Relaxed structures from a DFT study of the etch step (*Si)2(*SiH)SiH + HF(g) + H2O(g) → (*Si)(*SiH)SiHF + *SiH + H2O(g) (HF breaking the Si-Si back bond, with H2O as the proton's relay) on Si(100)-(2×1), with one H on each dimer atom

They can include metastable forms and reference structures, such as a clean host or a free molecule. Learned potentials proposed many of the starting structures, and made any amorphous part.

A slab (FH27OSi56), relaxed in r2SCAN+rVV10 with the first 32 atoms held:
85
Lattice="10.8715 0 0 0 10.8715 0 0 0 25" pbc="T T F"
H 0.806 0.806 6.005
H 6.239 0.804 6
H 1.912 1.912 6.005
H 7.35 1.914 6
H 3.524 3.524 6.005
H 8.957 3.522 6
H 4.63 4.63 6.005
H 10.068 4.632 6
H 0.804 6.239 6
H 6.242 6.242 6.005
H 7.348 7.348 6.005
H 1.914 7.35 6
H 3.522 8.957 6
H 8.959 8.959 6.005
H 4.632 10.068 6
H 10.066 10.066 6.005
Si 0 0 6.928
Si 5.436 0 6.928
Si 2.718 2.718 6.928
Si 8.154 2.718 6.928
Si 0 5.436 6.928
Si 5.436 5.436 6.928
Si 2.718 8.154 6.928
Si 8.154 8.154 6.928
Si 4.077 1.359 8.287
Si 9.513 1.359 8.287
Si 1.359 4.077 8.287
Si 6.795 4.077 8.287
Si 4.077 6.795 8.287
Si 9.513 6.795 8.287
Si 1.359 9.513 8.287
Si 6.795 9.513 8.287
Si 8.131 0.023 9.643
Si 5.458 2.696 9.643
Si 10.851 2.742 9.642
Si 8.178 5.415 9.642
Si 2.695 5.459 9.646
Si 0.024 8.131 9.646
Si 5.409 8.176 9.642
Si 2.74 10.845 9.642
Si 1.358 1.357 10.914
Si 4.08 4.079 10.92
Si 6.792 6.794 10.915
Si 9.515 9.516 10.92
Si 6.793 1.357 11.08
Si 9.522 4.086 11.079
Si 1.364 6.799 11.09
Si 4.062 9.498 11.084
Si 2.721 2.711 12.227
Si 5.434 5.444 12.239
Si 8.147 8.158 12.227
Si 0.008 10.869 12.239
Si 8.162 2.726 12.465
Si 0.008 5.444 12.493
Si 2.711 8.147 12.513
Si 5.424 10.859 12.466
Si 9.585 1.296 13.708
Si 3.998 1.415 13.711
Si 1.453 4 13.725
Si 6.732 4.149 13.708
Si 9.436 6.889 13.725
Si 6.85 9.433 13.711
Si 4.152 6.708 13.753
Si 1.273 9.588 13.753
Si 0.511 2.209 14.932
Si 4.965 3.181 14.916
Si 3.276 4.877 14.944
Si 7.645 5.947 14.931
Si 10.312 8.712 14.943
Si 8.617 10.4 14.916
Si 2.214 0.504 14.957
Si 5.94 7.65 14.958
F 2.191 7.627 16.208
H 0.13 2.61 16.326
H 5.345 2.804 16.31
H 8.047 5.565 16.326
H 8.24 10.78 16.31
H 2.593 0.148 16.355
H 2.955 5.148 16.372
H 5.584 8.029 16.355
H 10.582 8.39 16.372
H 1.545 6.981 16.488
H 0.606 4.952 16.661
H 10.388 6.039 16.653
O 0.428 5.865 16.916

A slab (FH27OSi56), relaxed in r2SCAN+rVV10 with the first 32 atoms held:
85
Lattice="10.8715 0 0 0 10.8715 0 0 0 25" pbc="T T F"
H 0.806 0.806 6.005
H 6.239 0.804 6
H 1.912 1.912 6.005
H 7.35 1.914 6
H 3.524 3.524 6.005
H 8.957 3.522 6
H 4.63 4.63 6.005
H 10.068 4.632 6
H 0.804 6.239 6
H 6.242 6.242 6.005
H 7.348 7.348 6.005
H 1.914 7.35 6
H 3.522 8.957 6
H 8.959 8.959 6.005
H 4.632 10.068 6
H 10.066 10.066 6.005
Si 0 0 6.928
Si 5.436 0 6.928
Si 2.718 2.718 6.928
Si 8.154 2.718 6.928
Si 0 5.436 6.928
Si 5.436 5.436 6.928
Si 2.718 8.154 6.928
Si 8.154 8.154 6.928
Si 4.077 1.359 8.287
Si 9.513 1.359 8.287
Si 1.359 4.077 8.287
Si 6.795 4.077 8.287
Si 4.077 6.795 8.287
Si 9.513 6.795 8.287
Si 1.359 9.513 8.287
Si 6.795 9.513 8.287
Si 8.13 0.026 9.642
Si 5.459 2.697 9.644
Si 10.847 2.741 9.644
Si 8.176 5.412 9.644
Si 2.697 5.459 9.644
Si 0.026 8.13 9.642
Si 5.412 8.176 9.644
Si 2.741 10.847 9.643
Si 1.359 1.359 10.916
Si 4.078 4.078 10.921
Si 6.79 6.791 10.919
Si 9.515 9.515 10.91
Si 6.795 1.362 11.084
Si 9.511 4.076 11.085
Si 1.362 6.794 11.084
Si 4.076 9.51 11.085
Si -0.001 0 12.232
Si 2.717 2.717 12.23
Si 5.435 5.434 12.246
Si 8.156 8.156 12.219
Si 5.432 0.005 12.479
Si 8.149 2.721 12.492
Si 0.004 5.432 12.48
Si 2.721 8.15 12.491
Si 9.59 1.285 13.725
Si 4.003 1.442 13.723
Si 1.442 4.003 13.723
Si 6.709 4.148 13.745
Si 4.147 6.709 13.743
Si 9.437 6.872 13.707
Si 6.871 9.438 13.706
Si 1.284 9.591 13.725
Si 2.214 0.51 14.94
Si 0.511 2.213 14.94
Si 7.654 5.949 14.935
Si 5.949 7.654 14.932
Si 10.36 8.658 14.932
Si 8.658 10.361 14.932
Si 4.921 3.218 14.97
Si 3.219 4.921 14.97
H 2.59 0.131 16.335
H 0.133 2.589 16.335
H 5.298 2.794 16.347
H 2.795 5.298 16.347
H 8.09 5.579 16.316
H 5.574 8.092 16.312
H 10.724 8.275 16.331
H 8.274 10.724 16.331
F 5.419 5.406 17.34
H 5.99 5.993 17.835
H 6.798 7.888 18.152
H 7.875 6.814 18.284
O 6.979 7.035 18.563

A slab (FH27OSi56), relaxed in r2SCAN+rVV10 with the first 32 atoms held:
85
Lattice="10.8715 0 0 0 10.8715 0 0 0 25" pbc="T T F"
H 0.806 0.806 6.005
H 6.239 0.804 6
H 1.912 1.912 6.005
H 7.35 1.914 6
H 3.524 3.524 6.005
H 8.957 3.522 6
H 4.63 4.63 6.005
H 10.068 4.632 6
H 0.804 6.239 6
H 6.242 6.242 6.005
H 7.348 7.348 6.005
H 1.914 7.35 6
H 3.522 8.957 6
H 8.959 8.959 6.005
H 4.632 10.068 6
H 10.066 10.066 6.005
Si 0 0 6.928
Si 5.436 0 6.928
Si 2.718 2.718 6.928
Si 8.154 2.718 6.928
Si 0 5.436 6.928
Si 5.436 5.436 6.928
Si 2.718 8.154 6.928
Si 8.154 8.154 6.928
Si 4.077 1.359 8.287
Si 9.513 1.359 8.287
Si 1.359 4.077 8.287
Si 6.795 4.077 8.287
Si 4.077 6.795 8.287
Si 9.513 6.795 8.287
Si 1.359 9.513 8.287
Si 6.795 9.513 8.287
Si 8.132 0.023 9.643
Si 5.458 2.695 9.643
Si 10.849 2.739 9.643
Si 8.176 5.413 9.643
Si 2.695 5.461 9.643
Si 0.025 8.131 9.644
Si 5.41 8.177 9.643
Si 2.741 10.847 9.644
Si 1.358 1.356 10.919
Si 4.079 4.081 10.916
Si 6.79 6.792 10.916
Si 9.516 9.514 10.919
Si 6.794 1.357 11.081
Si 9.514 4.077 11.081
Si 1.365 6.801 11.086
Si 4.071 9.507 11.086
Si 2.716 2.723 12.225
Si 5.43 5.441 12.239
Si 8.149 8.155 12.225
Si 0.008 10.864 12.243
Si 8.152 2.719 12.48
Si 0.005 5.438 12.478
Si 2.723 8.149 12.503
Si 5.434 10.866 12.479
Si 9.587 1.285 13.717
Si 4.006 1.442 13.71
Si 1.443 4.009 13.722
Si 6.719 4.153 13.72
Si 4.155 6.716 13.748
Si 9.43 6.866 13.709
Si 6.863 9.429 13.722
Si 1.29 9.582 13.75
Si 2.208 0.53 14.925
Si 0.501 2.224 14.931
Si 4.93 3.222 14.938
Si 7.649 5.941 14.938
Si 10.341 8.663 14.924
Si 8.648 10.37 14.931
Si 3.229 4.924 14.957
Si 5.948 7.642 14.958
F 2.771 8.113 16.154
H 2.615 0.215 16.332
H 0.131 2.591 16.332
H 5.311 2.828 16.328
H 8.044 5.56 16.327
H 10.655 8.255 16.33
H 8.281 10.74 16.333
H 2.85 5.264 16.358
H 5.609 8.021 16.358
H 2.367 8.512 16.929
H 0.688 9.091 17.932
H 1.765 10.177 17.954
O 1.623 9.237 18.12
